Relaxed structures: Pm-3m SrTiO3(110) on Pnma SrY2O4(001)

3 cells of SrTiO3(110) on 2 of SrY2O4(001), with [1-11] along [010]; the film is strained by +4.9% and +0.7% in the plane and −1.5% along its normal. The learned potential PET-MAD placed the film on the substrate, for up to three pairs of terminations. DFT then relaxed up to 6 Å on each side of the interface, with the rest of the substrate held and the rest of the film rigid, and the same atoms of each slab alone.

The interface (127 O, 37 Sr, 21 Ti and 32 Y atoms), relaxed in r2SCAN+rVV10:
217
Lattice="6.8076 0 0 0 10.0304 0 0 0 56" pbc="T T F"
O 0.852 9.714 7.048
O 4.256 9.714 7.048
O 2.553 2.806 7.634
O 5.957 2.806 7.634
Sr 0.849 7.52 7.802
Sr 4.253 7.52 7.802
Y 2.554 0.623 7.976
Y 5.958 0.623 7.976
Y 0.851 3.994 8.187
Y 4.255 3.994 8.187
O 2.548 5.667 8.283
O 5.952 5.667 8.283
O 2.552 8.536 9.305
O 5.956 8.536 9.305
O 0.85 1.187 9.669
O 4.254 1.187 9.669
O 0.85 4.256 10.332
O 4.254 4.256 10.332
Y 2.552 5.8 10.73
Y 5.956 5.8 10.73
Y 0.851 9.237 10.74
Y 4.255 9.237 10.74
Sr 2.552 2.4 11.122
Sr 5.956 2.4 11.122
O 0.849 7.079 11.532
O 4.253 7.079 11.532
O 2.553 9.882 11.974
O 5.957 9.882 11.974
O 2.553 4.866 12.772
O 5.957 4.866 12.772
O 0.851 2.122 13.257
O 4.255 2.122 13.257
Sr 2.553 7.5 13.562
Sr 5.957 7.5 13.562
Y 2.553 0.778 14.016
Y 5.957 0.778 14.016
Y 0.851 4.243 14.03
Y 4.255 4.243 14.03
O 0.851 9.28 14.423
O 4.255 9.28 14.423
O 0.851 6.284 15.113
O 4.255 6.284 15.113
O 2.553 3.746 15.578
O 5.957 3.746 15.578
O 2.553 0.751 16.267
O 5.957 0.751 16.267
Y 2.553 5.788 16.66
Y 5.957 5.788 16.66
Y 0.851 9.252 16.674
Y 4.255 9.252 16.674
Sr 0.851 2.53 17.128
Sr 4.255 2.53 17.128
O 2.553 7.908 17.433
O 5.957 7.908 17.433
O 0.851 5.164 17.918
O 4.255 5.164 17.918
O 0.851 0.149 18.716
O 4.255 0.149 18.716
O 2.553 2.893 19.202
O 5.957 2.893 19.202
Sr 0.851 7.545 19.506
Sr 4.255 7.545 19.506
Y 2.553 0.772 19.975
Y 5.957 0.772 19.975
Y 0.851 4.237 19.96
Y 4.255 4.237 19.96
O 2.553 5.766 20.367
O 5.957 5.766 20.367
O 2.553 8.762 21.057
O 5.957 8.762 21.057
O 0.851 1.269 21.522
O 4.255 1.269 21.522
O 0.851 4.264 22.212
O 4.255 4.264 22.212
Y 2.553 5.794 22.618
Y 5.957 5.794 22.618
Y 0.851 9.258 22.604
Y 4.255 9.258 22.604
Sr 2.553 2.485 23.072
Sr 5.957 2.485 23.072
O 0.851 7.137 23.377
O 4.255 7.137 23.377
O 2.553 9.882 23.863
O 5.957 9.882 23.863
O 2.54 4.86 24.622
O 5.946 4.92 24.663
O 0.867 2.113 25.146
O 4.243 2.115 25.183
Sr 2.571 7.465 25.489
Sr 5.951 7.535 25.465
Y 2.572 0.716 25.928
Y 5.965 0.765 25.898
Y 0.852 4.244 25.895
Y 4.234 4.277 25.856
O 0.889 9.233 26.283
O 4.256 9.261 26.428
O 4.174 6.243 27.008
O 0.938 6.301 27.071
O 5.958 3.74 27.348
O 2.462 3.786 27.428
O 6.058 0.664 28.068
O 2.543 0.679 28.239
Y 5.915 5.802 28.423
Y 0.913 9.151 28.523
Sr 4.15 2.657 28.727
Y 2.528 5.694 28.729
Y 4.404 9.351 28.828
Sr 0.73 2.47 28.921
O 6.038 7.873 29.122
O 4.357 5.009 29.625
O 2.667 7.866 29.729
O 0.587 4.976 29.896
O 4.567 1.048 30.353
O 0.458 0.108 30.516
O 2.447 3.163 30.527
Ti 5.933 0.903 31.547
O 6.716 2.599 31.515
Ti 1.315 4.251 31.51
O 4.64 8.849 31.517
Sr 0.013 7.611 31.612
Ti 3.376 7.555 31.618
Sr 2.481 0.955 31.724
O 2.375 5.793 31.675
Sr 4.58 4.157 31.811
O 2.238 8.407 32.736
O 0.001 5.041 32.871
O 4.572 6.578 32.856
O 4.572 1.679 33.006
O 2.253 3.316 33.115
O 6.755 10.003 33.096
O 2.313 0.737 34.349
Sr 0.065 2.61 34.323
Ti 3.513 2.575 34.338
Ti 5.801 5.931 34.279
O 0.052 7.47 34.288
Sr 4.602 9.265 34.345
O 4.586 4.117 34.401
Sr 2.344 5.833 34.354
Ti 1.176 9.294 34.361
O 0.096 4.981 35.622
O 2.352 8.269 35.596
O 4.617 1.582 35.689
O 4.614 6.675 35.658
O 0.102 9.938 35.75
O 2.348 3.278 35.769
Sr 2.321 0.828 37.039
Ti 5.725 0.828 37.039
O 0.052 2.5 37.039
Ti 1.187 4.172 37.039
Sr 4.591 4.172 37.039
O 2.321 5.843 37.039
Sr 0.052 7.515 37.039
Ti 3.456 7.515 37.039
O 4.591 9.187 37.039
O 4.591 1.664 38.398
O 2.321 3.336 38.398
O 0.052 5.007 38.398
O 4.591 6.679 38.398
O 2.321 8.351 38.398
O 0.052 10.023 38.398
O 2.321 0.828 39.756
Sr 0.052 2.5 39.756
Ti 3.456 2.5 39.756
O 4.591 4.172 39.756
Sr 2.321 5.843 39.756
Ti 5.725 5.843 39.756
O 0.052 7.515 39.756
Ti 1.187 9.187 39.756
Sr 4.591 9.187 39.756
O 4.591 1.664 41.114
O 2.321 3.336 41.114
O 0.052 5.007 41.114
O 4.591 6.679 41.114
O 2.321 8.351 41.114
O 0.052 10.023 41.114
Sr 2.321 0.828 42.473
Ti 5.725 0.828 42.473
O 0.052 2.5 42.473
Ti 1.187 4.172 42.473
Sr 4.591 4.172 42.473
O 2.321 5.843 42.473
Sr 0.052 7.515 42.473
Ti 3.456 7.515 42.473
O 4.591 9.187 42.473
O 4.591 1.664 43.831
O 2.321 3.336 43.831
O 0.052 5.007 43.831
O 4.591 6.679 43.831
O 2.321 8.351 43.831
O 0.052 10.023 43.831
O 2.324 0.875 45.189
Sr 0.04 2.426 45.152
Ti 3.435 2.384 45.202
O 4.593 4.219 45.189
Ti 5.705 5.728 45.202
Sr 2.31 5.77 45.152
O 0.055 7.562 45.189
Ti 1.166 9.071 45.202
Sr 4.579 9.113 45.152
O 6.674 0.123 46.358
O 2.135 3.467 46.358
O 4.404 6.81 46.358
O 4.385 1.866 46.728
O 6.655 5.209 46.728
O 2.116 8.553 46.728
Ti 5.861 0.622 47.884
Sr 2.325 0.8 47.905
O 6.739 2.633 47.935
Ti 1.323 3.966 47.884
Sr 4.594 4.143 47.905
O 2.2 5.977 47.935
Ti 3.592 7.309 47.884
Sr 0.056 7.487 47.905
O 4.469 9.32 47.935
O 2.491 3.24 48.95
O 4.761 6.584 48.95
O 0.222 9.927 48.95

The strained slab of Pm-3m SrTiO3(110) alone (63 O, 21 Sr and 21 Ti atoms), relaxed in r2SCAN+rVV10:
105
Lattice="6.8076 0 0 0 10.0304 0 0 0 32" pbc="T T F"
O 2.434 3.304 6.827
O 4.703 6.648 6.827
O 0.165 9.991 6.827
Sr 2.275 0.864 7.83
Sr 4.544 4.208 7.83
Sr 0.005 7.552 7.83
Ti 5.812 0.682 7.905
O 6.71 2.67 7.865
Ti 1.274 4.025 7.905
O 2.171 6.013 7.865
Ti 3.543 7.369 7.905
O 4.441 9.357 7.865
O 4.326 1.923 8.975
O 6.595 5.267 8.975
O 2.057 8.61 8.975
O 6.624 0.178 9.436
O 2.085 3.522 9.437
O 4.354 6.865 9.436
O 2.289 0.921 10.544
Ti 3.414 2.416 10.534
O 4.558 4.265 10.544
Ti 5.684 5.759 10.534
O 0.019 7.608 10.544
Ti 1.145 9.102 10.534
Sr 0.024 2.466 10.609
Sr 2.292 5.81 10.609
Sr 4.562 9.154 10.609
O 4.614 1.658 11.822
O 0.075 5.002 11.823
O 2.345 8.345 11.822
O 0.086 0.01 11.992
O 2.355 3.354 11.992
O 4.625 6.697 11.992
Sr 2.32 0.83 13.27
Ti 5.724 0.83 13.27
O 0.051 2.502 13.27
Ti 1.186 4.173 13.27
Sr 4.589 4.173 13.27
O 2.32 5.845 13.27
Sr 0.051 7.517 13.27
Ti 3.455 7.517 13.27
O 4.589 9.189 13.27
O 4.589 1.666 14.629
O 2.32 3.338 14.629
O 0.051 5.009 14.629
O 4.589 6.681 14.629
O 2.32 8.353 14.629
O 0.051 10.025 14.629
O 2.32 0.83 15.987
Sr 0.051 2.502 15.987
Ti 3.455 2.502 15.987
O 4.589 4.173 15.987
Sr 2.32 5.845 15.987
Ti 5.724 5.845 15.987
O 0.051 7.517 15.987
Ti 1.186 9.189 15.987
Sr 4.589 9.189 15.987
O 4.589 1.666 17.346
O 2.32 3.338 17.346
O 0.051 5.009 17.346
O 4.589 6.681 17.346
O 2.32 8.353 17.346
O 0.051 10.025 17.346
Sr 2.32 0.83 18.704
Ti 5.724 0.83 18.704
O 0.051 2.502 18.704
Ti 1.186 4.173 18.704
Sr 4.589 4.173 18.704
O 2.32 5.845 18.704
Sr 0.051 7.517 18.704
Ti 3.455 7.517 18.704
O 4.589 9.189 18.704
O 4.589 1.666 20.063
O 2.32 3.338 20.063
O 0.051 5.009 20.063
O 4.589 6.681 20.063
O 2.32 8.353 20.063
O 0.051 10.025 20.063
O 2.323 0.877 21.42
Sr 0.039 2.428 21.383
Ti 3.434 2.386 21.434
O 4.592 4.221 21.42
Ti 5.703 5.73 21.434
Sr 2.308 5.772 21.383
O 0.054 7.564 21.42
Ti 1.165 9.073 21.434
Sr 4.578 9.115 21.383
O 6.672 0.125 22.589
O 2.134 3.469 22.589
O 4.403 6.812 22.589
O 4.384 1.868 22.959
O 6.653 5.211 22.959
O 2.115 8.555 22.959
Ti 5.86 0.624 24.115
Sr 2.324 0.802 24.136
Ti 1.322 3.968 24.115
Sr 4.593 4.145 24.136
Ti 3.591 7.311 24.115
Sr 0.054 7.489 24.136
O 6.737 2.635 24.166
O 2.199 5.979 24.166
O 4.468 9.322 24.166
O 2.49 3.242 25.181
O 4.759 6.586 25.181
O 0.221 9.929 25.181
